Relaxed surfaces of BaAl5Cu6 (I-42d)

Miller indices refer to the conventional cell with roughly a = 10.5 Å, c = 6.9 Å. A slab's termination, or an adsorbate's site, needn't be the most stable one. Unless it was free, the lattice is the bulk crystal's, which may come from another functional.

A (100) slab with Al11Ba3Cu4 beyond the crystal's formula (Al26Ba6Cu22), relaxed in r2SCAN:
54
Lattice="6.8034 0 0 0 10.4558 0 0 0 26.3338" pbc="T T F"
Ba 3.361 5.289 7.612
Ba 1.741 10.394 7.612
Al 5.953 2.614 7.738
Al 5.953 7.842 7.814
Al 5.16 0.001 8.19
Al 6.746 5.227 8.19
Al 3.825 2.187 9.292
Al 1.278 3.041 9.292
Cu 1.197 7.404 9.29
Cu 3.905 8.28 9.29
Cu 6.405 1.343 10.06
Cu 5.501 3.885 10.06
Al 5.533 6.533 10.173
Al 6.373 9.151 10.173
Cu 4.277 0.039 10.584
Cu 0.825 5.189 10.584
Al 2.886 6.531 10.923
Al 2.216 9.153 10.923
Cu 2.143 1.299 11.037
Cu 2.959 3.929 11.037
Al 4.607 2.187 11.865
Al 0.495 3.041 11.865
Cu 0.443 7.398 11.864
Cu 4.659 8.285 11.864
Cu 2.551 7.842 13.102
Ba 0.013 0 13.167
Al 3.42 0 13.167
Cu 2.551 2.614 13.232
Al 1.683 5.228 13.167
Ba 5.089 5.228 13.167
Cu 4.659 2.17 14.47
Cu 0.443 3.058 14.47
Al 0.495 7.414 14.469
Al 4.607 8.269 14.469
Cu 2.959 6.527 15.297
Cu 2.143 9.157 15.297
Al 2.216 1.303 15.411
Al 2.886 3.925 15.411
Cu 0.825 5.267 15.749
Cu 4.277 10.416 15.749
Al 6.373 1.305 16.161
Al 5.533 3.923 16.161
Cu 5.501 6.571 16.274
Cu 6.405 9.113 16.274
Cu 3.905 2.176 17.044
Cu 1.197 3.052 17.044
Al 1.278 7.415 17.041
Al 3.825 8.268 17.041
Al 6.746 5.229 18.144
Al 5.16 10.454 18.144
Al 5.953 2.614 18.519
Al 5.953 7.842 18.595
Ba 1.741 0.061 18.722
Ba 3.361 5.166 18.722

A (100) slab with Al15Ba5Cu4 beyond the crystal's formula (Al50Ba12Cu46), relaxed in r2SCAN:
108
Lattice="10.4558 0 0 0 13.6068 0 0 0 26.3338" pbc="T T F"
Ba 5.297 3.478 7.623
Ba 10.362 5.041 7.617
Ba 5.322 10.267 7.617
Ba 10.386 11.83 7.623
Al 2.614 0.85 7.734
Al 7.842 0.85 7.816
Al 7.842 7.654 7.827
Cu 2.614 7.654 8.037
Al 5.22 0.067 8.187
Al 0.008 1.634 8.187
Al 5.129 6.918 8.199
Al 0.099 8.389 8.199
Cu 8.282 2.905 9.288
Al 2.187 2.989 9.283
Al 3.017 5.567 9.254
Cu 7.402 5.619 9.303
Al 2.211 9.74 9.254
Cu 8.281 9.689 9.303
Al 3.041 12.319 9.283
Cu 7.402 12.403 9.288
Cu 1.347 0.396 10.055
Cu 3.881 1.305 10.055
Cu 1.287 7.165 10.147
Cu 3.941 8.143 10.147
Al 9.15 0.426 10.168
Al 6.533 1.274 10.168
Al 9.146 7.254 10.185
Al 6.537 8.053 10.185
Cu 0.039 2.522 10.579
Cu 5.187 5.975 10.594
Cu 0.041 9.333 10.594
Cu 5.189 12.785 10.579
Al 6.54 3.929 10.928
Al 9.167 4.597 10.93
Al 6.517 10.711 10.93
Al 9.143 11.379 10.928
Cu 3.924 3.85 11.004
Cu 1.301 4.658 11.035
Cu 3.927 10.65 11.035
Cu 1.304 11.457 11.004
Cu 8.286 2.145 11.856
Al 2.187 2.202 11.856
Al 3.044 6.316 11.856
Cu 7.402 6.357 11.883
Al 2.184 8.992 11.856
Cu 8.281 8.951 11.883
Al 3.04 13.105 11.856
Cu 7.398 13.162 11.856
Ba 5.227 1.72 13.141
Cu 7.86 4.245 13.111
Cu 7.823 11.063 13.111
Ba 0.001 13.588 13.141
Al 0.008 3.376 13.168
Cu 2.632 4.26 13.222
Al 5.236 5.128 13.166
Ba 10.455 6.785 13.193
Ba 5.229 8.523 13.193
Al 10.448 10.18 13.166
Cu 2.596 11.048 13.222
Al 5.22 11.931 13.168
Cu 2.174 2.148 14.451
Al 8.272 2.189 14.478
Al 7.415 6.302 14.478
Cu 3.058 6.359 14.478
Cu 2.17 8.949 14.478
Al 8.268 9.006 14.478
Al 7.412 13.119 14.478
Cu 3.054 13.16 14.451
Cu 6.529 3.846 15.299
Cu 9.152 4.654 15.33
Cu 6.531 10.654 15.33
Cu 9.155 11.461 15.299
Al 3.939 3.908 15.404
Al 1.312 4.575 15.406
Al 3.916 10.733 15.406
Al 1.289 11.4 15.404
Cu 10.415 2.529 15.74
Cu 5.269 12.778 15.74
Cu 5.267 5.982 15.755
Cu 10.416 9.326 15.755
Al 1.31 0.451 16.149
Al 3.918 1.25 16.149
Cu 9.169 0.362 16.187
Cu 6.515 1.339 16.187
Al 1.305 7.23 16.166
Al 3.923 8.078 16.166
Cu 9.109 7.2 16.279
Cu 6.574 8.108 16.279
Cu 2.175 2.885 17.031
Cu 3.054 5.599 17.045
Cu 2.174 9.708 17.045
Cu 3.053 12.423 17.031
Al 8.244 2.937 17.08
Al 7.415 5.515 17.051
Al 8.269 9.792 17.051
Al 7.439 12.371 17.08
Al 5.327 0.115 18.135
Al 10.357 1.586 18.135
Al 5.236 6.87 18.147
Al 10.448 8.437 18.147
Cu 7.842 0.85 18.297
Al 2.614 0.85 18.507
Al 2.614 7.654 18.518
Al 7.842 7.654 18.6
Ba 5.134 3.463 18.717
Ba 0.069 5.027 18.711
Ba 5.159 10.281 18.711
Ba 0.094 11.844 18.717

A (100) slab with Al4Ba2 beyond the crystal's formula (Al24Ba6Cu24), relaxed in r2SCAN:
54
Lattice="6.8034 0 0 0 10.4558 0 0 0 26.3338" pbc="T T F"
Ba 3.305 5.329 7.623
Ba 1.797 10.355 7.623
Al 5.953 7.842 7.817
Cu 5.953 2.614 8.031
Al 5.232 0.112 8.191
Al 6.674 5.116 8.191
Al 3.858 2.211 9.249
Al 1.245 3.016 9.249
Cu 1.187 7.399 9.301
Cu 3.915 8.285 9.301
Cu 6.443 1.292 10.142
Cu 5.463 3.936 10.142
Al 5.55 6.539 10.175
Al 6.356 9.144 10.175
Cu 4.278 0.042 10.588
Cu 0.825 5.186 10.588
Al 2.886 6.527 10.932
Al 2.217 9.157 10.932
Cu 2.152 1.305 11.002
Cu 2.95 3.923 11.002
Al 4.609 2.185 11.849
Al 0.493 3.043 11.849
Cu 0.449 7.403 11.874
Cu 4.654 8.281 11.874
Cu 2.551 7.842 13.121
Ba 0.023 0 13.167
Al 3.433 0 13.167
Cu 2.551 2.614 13.212
Al 1.669 5.228 13.167
Ba 5.08 5.228 13.167
Cu 4.654 2.175 14.46
Cu 0.449 3.053 14.46
Al 0.493 7.413 14.484
Al 4.609 8.271 14.484
Cu 2.95 6.533 15.332
Cu 2.152 9.151 15.332
Al 2.217 1.299 15.402
Al 2.886 3.929 15.402
Cu 0.825 5.27 15.746
Cu 4.278 10.414 15.746
Al 6.356 1.312 16.159
Al 5.55 3.916 16.159
Cu 5.463 6.52 16.192
Cu 6.443 9.164 16.192
Cu 3.915 2.171 17.032
Cu 1.187 3.057 17.032
Al 1.245 7.439 17.085
Al 3.858 8.244 17.085
Al 6.674 5.34 18.143
Al 5.232 10.344 18.143
Cu 5.953 7.842 18.303
Al 5.953 2.614 18.517
Ba 1.797 0.101 18.71
Ba 3.305 5.127 18.71

A (100) slab with Al6Ba4Cu2 beyond the crystal's formula (Al46Ba12Cu50), relaxed in r2SCAN:
108
Lattice="10.4558 0 0 0 13.6068 0 0 0 26.3338" pbc="T T F"
Ba 5.315 3.468 7.615
Ba 10.313 5.042 7.646
Ba 5.371 10.266 7.646
Ba 10.369 11.839 7.615
Al 7.842 0.85 7.806
Cu 2.614 0.85 8.045
Cu 2.614 7.654 8.033
Cu 7.842 7.654 8.089
Al 5.124 0.103 8.204
Al 0.104 1.598 8.204
Al 5.269 6.867 8.197
Al 10.414 8.441 8.197
Al 2.206 2.96 9.243
Al 3.042 5.574 9.242
Al 2.186 9.734 9.242
Al 3.022 12.348 9.243
Cu 8.278 2.884 9.304
Cu 7.371 5.556 9.331
Cu 8.312 9.752 9.331
Cu 7.406 12.424 9.304
Cu 1.29 0.354 10.14
Cu 3.938 1.346 10.14
Cu 1.284 7.179 10.113
Cu 3.944 8.128 10.113
Al 9.139 0.453 10.174
Al 6.544 1.247 10.174
Al 9.143 7.243 10.171
Al 6.541 8.065 10.171
Cu 0.037 2.521 10.603
Cu 5.179 5.98 10.636
Cu 0.049 9.328 10.636
Cu 5.191 12.786 10.603
Al 6.503 3.892 10.94
Al 9.141 4.578 10.941
Al 6.543 10.73 10.941
Al 9.18 11.416 10.94
Cu 3.906 3.856 10.996
Cu 1.293 4.661 10.99
Cu 3.935 10.647 10.99
Cu 1.322 11.452 10.996
Al 2.182 2.193 11.844
Al 3.028 6.314 11.848
Al 2.199 8.994 11.848
Al 3.046 13.115 11.844
Cu 8.272 2.15 11.881
Cu 7.402 6.363 11.868
Cu 8.282 8.945 11.868
Cu 7.411 13.158 11.881
Cu 7.813 4.254 13.126
Cu 7.871 11.054 13.126
Ba 5.222 1.726 13.166
Al 10.442 3.367 13.164
Cu 2.585 4.25 13.208
Al 5.214 5.138 13.17
Ba 10.45 6.778 13.167
Ba 5.234 8.529 13.167
Al 0.014 10.17 13.17
Cu 2.643 11.058 13.208
Al 5.241 11.941 13.164
Ba 0.006 13.582 13.166
Cu 2.174 2.142 14.466
Al 8.256 2.19 14.486
Al 7.41 6.312 14.49
Cu 3.044 6.355 14.452
Cu 2.184 8.953 14.452
Al 8.274 8.996 14.49
Al 7.427 13.117 14.486
Cu 3.054 13.166 14.466
Cu 6.521 3.844 15.344
Cu 9.134 4.648 15.338
Cu 6.55 10.659 15.338
Cu 9.163 11.464 15.344
Al 3.913 3.926 15.393
Al 1.276 4.613 15.394
Al 3.952 10.695 15.394
Al 1.315 11.381 15.393
Cu 10.406 2.524 15.698
Cu 5.265 5.983 15.731
Cu 10.419 9.325 15.731
Cu 5.277 12.783 15.698
Al 1.313 0.439 16.163
Cu 9.172 0.376 16.221
Al 3.915 1.262 16.163
Cu 6.512 1.325 16.221
Cu 9.166 7.158 16.193
Al 1.317 7.257 16.16
Al 3.911 8.051 16.16
Cu 6.518 8.15 16.193
Cu 2.144 2.949 17.003
Cu 3.05 5.62 17.029
Cu 2.178 9.687 17.029
Cu 3.084 12.359 17.003
Al 8.27 2.93 17.092
Al 7.434 5.544 17.091
Al 8.249 9.764 17.091
Al 7.414 12.377 17.092
Al 5.186 0.063 18.137
Al 0.042 1.637 18.137
Al 5.332 6.907 18.129
Al 10.352 8.401 18.129
Cu 2.614 0.85 18.245
Cu 7.842 0.85 18.301
Cu 7.842 7.654 18.289
Al 2.614 7.654 18.527
Ba 5.085 3.462 18.687
Ba 0.087 5.036 18.719
Ba 5.141 10.272 18.719
Ba 0.143 11.845 18.687

A (100) slab with Al2Ba2Cu2 beyond the crystal's formula (Al22Ba6Cu26), relaxed in r2SCAN:
54
Lattice="6.8034 0 0 0 10.4558 0 0 0 26.3338" pbc="T T F"
Ba 3.366 5.354 7.642
Ba 1.737 10.33 7.642
Cu 5.953 2.614 8.048
Cu 5.953 7.842 8.088
Al 6.756 5.278 8.205
Al 5.15 10.406 8.205
Al 3.859 2.179 9.238
Al 1.244 3.049 9.238
Cu 1.245 7.382 9.338
Cu 3.858 8.302 9.338
Cu 6.435 1.283 10.117
Cu 5.471 3.945 10.117
Al 5.546 6.542 10.171
Al 6.36 9.142 10.171
Cu 4.286 0.045 10.647
Cu 0.817 5.183 10.647
Cu 2.147 1.31 10.987
Cu 2.955 3.918 10.987
Al 2.901 6.518 10.951
Al 2.202 9.165 10.951
Al 4.612 2.195 11.843
Al 0.491 3.033 11.843
Cu 0.439 7.412 11.875
Cu 4.664 8.272 11.875
Cu 2.551 7.842 13.127
Ba 0.025 0 13.167
Al 3.436 0 13.167
Cu 2.551 2.614 13.207
Al 1.666 5.228 13.167
Ba 5.078 5.228 13.167
Cu 4.664 2.184 14.459
Cu 0.439 3.044 14.459
Al 0.491 7.423 14.491
Al 4.612 8.261 14.491
Cu 2.955 6.538 15.347
Cu 2.147 9.146 15.347
Al 2.202 1.29 15.383
Al 2.901 3.938 15.383
Cu 0.817 5.273 15.687
Cu 4.286 10.411 15.687
Al 6.36 1.314 16.163
Al 5.546 3.914 16.163
Cu 5.471 6.511 16.217
Cu 6.435 9.173 16.217
Cu 3.858 2.154 16.996
Cu 1.245 3.074 16.996
Al 1.244 7.407 17.096
Al 3.859 8.277 17.096
Al 5.15 0.05 18.129
Al 6.756 5.178 18.129
Cu 5.953 2.614 18.246
Cu 5.953 7.842 18.285
Ba 1.737 0.126 18.692
Ba 3.366 5.102 18.692
